Relaxed structures: P42/mnm TaO2(100) on P-3m1 MgI2(0001)

8 cells of TaO2(100) on 7 of MgI2(0001), with [001] along [5-4-10]; the film is strained by −3.7% and −3.8% in the plane and +4.3% along its normal. The learned potential PET-MAD placed the film on the substrate, for up to three pairs of terminations. DFT then relaxed up to 6 Å on each side of the interface, with the rest of the substrate held and the rest of the film rigid, and the same atoms of each slab alone.

The interface (42 I, 21 Mg, 80 O and 40 Ta atoms), relaxed in r2SCAN+rVV10:
183
Lattice="-2.0777 10.7959 0 -8.3107 -7.1972 0 0 0 46.08" pbc="T T F"
I -8.313 -2.403 6.752
I -4.158 -2.403 6.752
I -6.236 1.196 6.752
I -2.08 1.196 6.752
I -8.313 4.794 6.752
I -4.158 4.794 6.752
I -2.081 8.393 6.752
Mg -6.238 -3.604 8.406
Mg -8.316 -0.006 8.406
Mg -4.16 -0.006 8.406
Mg -0.005 -0.006 8.406
Mg -6.238 3.593 8.406
Mg -2.083 3.593 8.406
Mg -4.16 7.192 8.406
I -8.316 -4.802 10.066
I -6.238 -1.204 10.066
I -2.083 -1.204 10.066
I -8.316 2.395 10.066
I -4.16 2.395 10.066
I -6.238 5.993 10.066
I -2.083 5.993 10.066
I -8.311 -2.399 13.586
I -4.155 -2.399 13.586
I -6.233 1.2 13.586
I -2.078 1.199 13.586
I -8.311 4.798 13.586
I -4.155 4.798 13.586
I -2.078 8.397 13.586
Mg -6.233 -3.599 15.252
Mg -8.311 0 15.252
Mg -4.155 0 15.252
Mg 0 0 15.252
Mg -6.233 3.599 15.252
Mg -2.078 3.599 15.252
Mg -4.155 7.197 15.252
I -8.311 -4.798 16.918
I -6.233 -1.199 16.918
I -2.078 -1.2 16.918
I -8.311 2.399 16.918
I -4.155 2.399 16.918
I -6.233 5.998 16.918
I -2.078 5.998 16.918
I -4.13 -2.381 20.45
I -4.139 4.758 20.45
I -8.299 -2.407 20.457
I -6.19 1.184 20.498
I -2.049 1.183 20.514
I -8.299 4.77 20.478
I -2.038 8.401 20.461
Mg -6.215 -3.594 22.104
Mg -8.29 -0.019 22.141
Mg -6.199 3.581 22.147
Mg -2.058 3.592 22.147
Mg -4.135 7.19 22.082
Mg -4.124 -0.025 22.194
Mg -10.348 3.579 22.179
I -6.228 6.006 23.733
I -8.266 -4.78 23.819
I -6.229 -1.219 23.815
I -2.02 -1.235 23.826
I -8.255 2.361 23.835
I -2.11 5.994 23.762
I -4.11 2.375 23.864
O -8.743 -1.785 26.532
O -4.103 -0.793 26.53
O -9.86 3.716 26.523
O -5.141 4.542 26.526
O -4.742 -3.776 27.036
O -2.079 7.915 26.995
O -5.992 1.584 27.13
O -1.377 2.481 27.171
Ta -8.291 -5.869 27.928
Ta -8.736 -3.171 27.863
Ta -4.049 -2.175 27.863
Ta -9.248 -0.546 27.927
Ta -4.626 0.431 27.931
Ta -9.756 2.327 27.859
Ta -5.082 3.141 27.857
Ta -5.639 5.756 27.929
O -8.409 1.082 28.841
O -4.744 7.377 28.788
O -7.344 -4.323 28.866
O -7.824 -1.589 28.915
O -3.158 -0.673 28.915
O -3.739 1.979 28.927
O -8.867 3.817 28.897
O -4.184 4.708 28.9
O -5.232 -2.499 29.423
O -2.177 6.464 29.427
O -2.659 9.195 29.387
O -5.803 0.17 29.496
O -1.116 1.07 29.523
O -6.254 2.9 29.461
O -1.559 3.798 29.496
O -6.843 5.564 29.455
Ta -7.171 1.367 30.446
Ta -3.534 7.658 30.435
Ta -6.123 -4.033 30.457
Ta -6.628 -1.442 30.482
Ta -1.956 -0.544 30.485
Ta -2.488 2.268 30.473
Ta -7.669 3.96 30.476
Ta -2.991 4.864 30.474
O -7.026 -5.649 31.449
O -7.591 -2.99 31.442
O -2.918 -2.107 31.431
O -8.629 2.425 31.444
O -4.423 6.058 31.446
O -8.049 -0.25 31.454
O -3.378 0.634 31.457
O -3.95 3.348 31.456
O -2.368 7.827 32.023
O -4.988 -3.876 32.063
O -5.493 -1.147 32.069
O -0.823 -0.251 32.071
O -6.023 1.537 32.058
O -1.372 2.429 32.1
O -6.531 4.258 32.058
O -1.851 5.163 32.057
Ta -8.202 -5.875 33.014
Ta -8.721 -3.176 33.014
Ta -4.046 -2.276 33.014
Ta -9.241 -0.477 33.014
Ta -4.566 0.422 33.014
Ta -9.76 2.222 33.014
Ta -5.085 3.121 33.014
Ta -5.605 5.82 33.014
O -7.309 -4.308 34.024
O -7.829 -1.608 34.024
O -3.154 -0.709 34.024
O -8.348 1.09 34.024
O -3.674 1.99 34.024
O -8.868 3.789 34.024
O -4.193 4.689 34.024
O -4.712 7.388 34.024
O -5.202 -2.497 34.633
O -5.721 0.202 34.633
O -1.046 1.102 34.633
O -6.24 2.901 34.633
O -1.566 3.801 34.633
O -6.76 5.6 34.633
O -2.085 6.5 34.633
O -2.605 9.199 34.633
Ta -6.133 -4.073 35.566
Ta -6.653 -1.374 35.566
Ta -1.978 -0.474 35.566
Ta -7.172 1.325 35.566
Ta -2.497 2.225 35.566
Ta -7.691 4.024 35.566
Ta -3.017 4.924 35.566
Ta -3.536 7.623 35.566
O -7.094 -5.661 36.543
O -7.613 -2.962 36.543
O -2.939 -2.062 36.543
O -8.133 -0.263 36.543
O -3.458 0.637 36.543
O -8.652 2.436 36.543
O -3.977 3.336 36.543
O -4.497 6.035 36.543
O -5.177 -3.89 37.367
O -5.696 -1.191 37.367
O -1.021 -0.291 37.367
O -6.215 1.508 37.367
O -1.541 2.408 37.367
O -6.735 4.207 37.367
O -2.06 5.107 37.367
O -2.58 7.806 37.367
Ta -8.271 -5.882 38.01
Ta -8.79 -3.183 38.01
Ta -4.115 -2.283 38.01
Ta -9.309 -0.484 38.01
Ta -4.635 0.416 38.01
Ta -9.829 2.215 38.01
Ta -5.154 3.115 38.01
Ta -5.674 5.814 38.01
O -8.071 -4.445 39.292
O -8.59 -1.746 39.292
O -3.916 -0.847 39.292
O -9.11 0.953 39.292
O -4.435 1.852 39.292
O -9.629 3.652 39.292
O -4.955 4.551 39.292
O -5.474 7.25 39.292

The strained slab of P42/mnm TaO2(100) alone (80 O and 40 Ta atoms), relaxed in r2SCAN+rVV10:
120
Lattice="-2.0777 10.7959 0 -8.3107 -7.1972 0 0 0 25.92" pbc="T T F"
O -0.551 2.665 6.616
O -5.84 4.437 6.649
O -6.273 7.015 6.641
O -1.18 5.203 6.681
O -4.994 -1.098 6.915
O -0.284 -0.155 6.871
O -5.444 1.648 6.857
O -1.844 7.905 6.896
Ta -8.189 -5.735 7.889
Ta -3.98 -2.429 7.923
Ta -9.184 -0.63 7.932
Ta -5.082 3.258 7.894
Ta -4.62 0.393 7.988
Ta -9.819 2.198 7.985
Ta -8.772 -3.2 8.127
Ta -5.658 5.804 8.126
O -3.043 -0.701 8.577
O -8.242 1.099 8.588
O -3.587 2.011 8.614
O -8.781 3.808 8.607
O -7.122 -4.281 8.709
O -7.613 -1.594 8.667
O -4.009 4.719 8.697
O -4.495 7.403 8.68
O -1.066 1.116 9.334
O -6.259 2.913 9.336
O -5.16 -2.533 9.422
O -2.043 6.465 9.425
O -5.738 0.199 9.455
O -1.673 3.76 9.51
O -6.868 5.559 9.509
O -2.621 9.188 9.454
Ta -2.02 -0.443 10.427
Ta -7.218 1.355 10.428
Ta -2.54 2.099 10.447
Ta -7.736 3.903 10.45
Ta -6.181 -4.01 10.497
Ta -6.649 -1.428 10.473
Ta -3.067 4.982 10.498
Ta -3.537 7.569 10.477
O -7.101 -5.677 11.339
O -7.689 -2.951 11.348
O -3.985 3.321 11.338
O -4.575 6.041 11.347
O -2.938 -2.072 11.355
O -8.132 -0.272 11.354
O -3.517 0.579 11.363
O -8.715 2.381 11.361
O -5.029 -3.888 12.032
O -5.547 -1.171 12.036
O -0.857 -0.269 11.993
O -6.051 1.532 11.993
O -1.379 2.42 11.983
O -6.574 4.216 11.982
O -1.913 5.111 12.027
O -2.431 7.823 12.039
Ta -8.241 -5.894 12.992
Ta -8.761 -3.195 12.992
Ta -4.086 -2.295 12.992
Ta -9.28 -0.496 12.992
Ta -4.605 0.404 12.992
Ta -9.799 2.203 12.992
Ta -5.125 3.103 12.992
Ta -5.644 5.802 12.992
O -7.349 -4.326 14.002
O -7.868 -1.627 14.002
O -3.193 -0.727 14.002
O -8.388 1.072 14.002
O -3.713 1.972 14.002
O -8.907 3.771 14.002
O -4.232 4.671 14.002
O -4.752 7.37 14.002
O -5.241 -2.515 14.612
O -5.761 0.184 14.612
O -1.086 1.083 14.612
O -6.28 2.882 14.612
O -1.605 3.782 14.612
O -6.799 5.581 14.612
O -2.125 6.481 14.612
O -2.644 9.18 14.612
Ta -6.173 -4.091 15.544
Ta -6.692 -1.392 15.544
Ta -2.017 -0.492 15.544
Ta -7.212 1.307 15.544
Ta -2.537 2.207 15.544
Ta -7.731 4.006 15.544
Ta -3.056 4.905 15.544
Ta -3.576 7.605 15.544
O -7.133 -5.679 16.521
O -7.653 -2.98 16.521
O -2.978 -2.08 16.521
O -8.172 -0.281 16.521
O -3.497 0.618 16.521
O -8.691 2.418 16.521
O -4.017 3.317 16.521
O -4.536 6.016 16.521
O -5.216 -3.908 17.346
O -5.736 -1.209 17.346
O -1.061 -0.31 17.346
O -6.255 1.49 17.346
O -1.58 2.389 17.346
O -6.774 4.189 17.346
O -2.1 5.088 17.346
O -2.619 7.787 17.346
Ta -8.31 -5.9 17.988
Ta -8.829 -3.201 17.988
Ta -4.155 -2.302 17.988
Ta -9.349 -0.502 17.988
Ta -4.674 0.397 17.988
Ta -9.868 2.197 17.988
Ta -5.194 3.096 17.988
Ta -5.713 5.795 17.988
O -8.11 -4.464 19.27
O -8.63 -1.765 19.27
O -3.955 -0.865 19.27
O -9.149 0.934 19.27
O -4.474 1.834 19.27
O -9.669 3.633 19.27
O -4.994 4.533 19.27
O -5.513 7.232 19.27
